Relaxed structures: Pnma MoO3(100) on R-3m YOF(0001)

5 cells of MoO3(100) on 6 of YOF(0001), with [010] along [1-210]; the film is strained by +2.7% and +0.9% in the plane and −2.0% along its normal. The learned potential PET-MAD placed the film on the substrate, for up to three pairs of terminations. DFT then relaxed up to 6 Å on each side of the interface, with the rest of the substrate held and the rest of the film rigid, and the same atoms of each slab alone.

The strained slab of Pnma MoO3(100) alone (30 Mo and 90 O atoms), relaxed in r2SCAN+rVV10:
120
Lattice="3.786 0 0 0 19.6728 0 0 0 33.6" pbc="T T F"
O 1.237 1.363 7.155
O 1.237 5.298 7.155
O 1.237 9.232 7.155
O 1.237 13.167 7.155
O 1.237 17.101 7.155
Mo 1.237 1.554 8.809
Mo 1.237 5.488 8.809
Mo 1.237 9.423 8.81
Mo 1.237 13.357 8.809
Mo 1.237 17.292 8.809
O 1.237 3.286 9.009
O 1.237 7.22 9.009
O 1.237 11.155 9.009
O 1.237 15.09 9.009
O 1.237 19.024 9.009
O 3.13 1.272 9.296
O 3.13 5.206 9.296
O 3.13 9.141 9.296
O 3.13 13.075 9.296
O 3.13 17.01 9.296
O 1.237 1.211 11.105
O 1.237 5.146 11.105
O 1.237 9.08 11.105
O 1.237 13.015 11.105
O 1.237 16.949 11.105
O 3.13 3.134 11.385
O 3.13 7.069 11.385
O 3.13 11.003 11.385
O 3.13 14.938 11.385
O 3.13 18.872 11.385
Mo 3.13 0.927 11.588
Mo 3.13 4.861 11.588
Mo 3.13 8.796 11.588
Mo 3.13 12.73 11.588
Mo 3.13 16.665 11.588
O 3.131 1.119 13.248
O 3.131 5.053 13.248
O 3.131 8.988 13.248
O 3.131 12.922 13.248
O 3.131 16.857 13.248
O 1.238 3.077 13.799
O 1.238 7.012 13.799
O 1.238 10.947 13.799
O 1.238 14.881 13.799
O 1.238 18.816 13.799
Mo 1.239 2.904 15.465
Mo 1.239 6.838 15.465
Mo 1.239 10.773 15.465
Mo 1.239 14.707 15.465
Mo 1.239 18.642 15.465
O 1.238 1.181 15.671
O 1.238 5.115 15.671
O 1.238 9.05 15.671
O 1.238 12.984 15.671
O 1.238 16.919 15.671
O 3.133 3.185 15.956
O 3.133 7.12 15.956
O 3.133 11.054 15.956
O 3.133 14.989 15.956
O 3.133 18.923 15.956
O 1.244 3.219 17.756
O 1.244 7.154 17.756
O 1.244 11.088 17.756
O 1.244 15.023 17.756
O 1.244 18.957 17.756
O 3.139 1.29 18.043
O 3.139 5.224 18.043
O 3.139 9.159 18.043
O 3.139 13.093 18.043
O 3.139 17.028 18.043
Mo 3.139 3.501 18.248
Mo 3.139 7.436 18.248
Mo 3.139 11.37 18.248
Mo 3.139 15.305 18.248
Mo 3.139 19.239 18.248
O 3.14 3.32 19.916
O 3.14 7.255 19.916
O 3.14 11.189 19.916
O 3.14 15.124 19.916
O 3.14 19.058 19.916
O 1.253 1.357 20.477
O 1.253 5.292 20.477
O 1.253 9.226 20.477
O 1.253 13.161 20.477
O 1.253 17.095 20.477
Mo 1.251 1.538 22.14
Mo 1.251 5.472 22.14
Mo 1.251 9.407 22.14
Mo 1.251 13.341 22.14
Mo 1.251 17.276 22.14
O 1.243 3.265 22.345
O 1.243 7.199 22.345
O 1.243 11.134 22.345
O 1.243 15.069 22.345
O 1.243 19.003 22.345
O 3.136 1.256 22.623
O 3.136 5.191 22.623
O 3.136 9.125 22.623
O 3.136 13.06 22.623
O 3.136 16.994 22.623
O 1.244 1.213 24.44
O 1.244 5.148 24.44
O 1.244 9.082 24.44
O 1.244 13.017 24.44
O 1.244 16.951 24.44
O 3.138 3.133 24.738
O 3.138 7.068 24.738
O 3.138 11.002 24.738
O 3.138 14.937 24.738
O 3.138 18.872 24.738
Mo 3.137 0.932 24.934
Mo 3.137 4.867 24.934
Mo 3.137 8.801 24.934
Mo 3.137 12.736 24.934
Mo 3.137 16.67 24.934
O 3.135 1.13 26.588
O 3.135 5.065 26.588
O 3.135 8.999 26.588
O 3.135 12.934 26.588
O 3.135 16.869 26.588
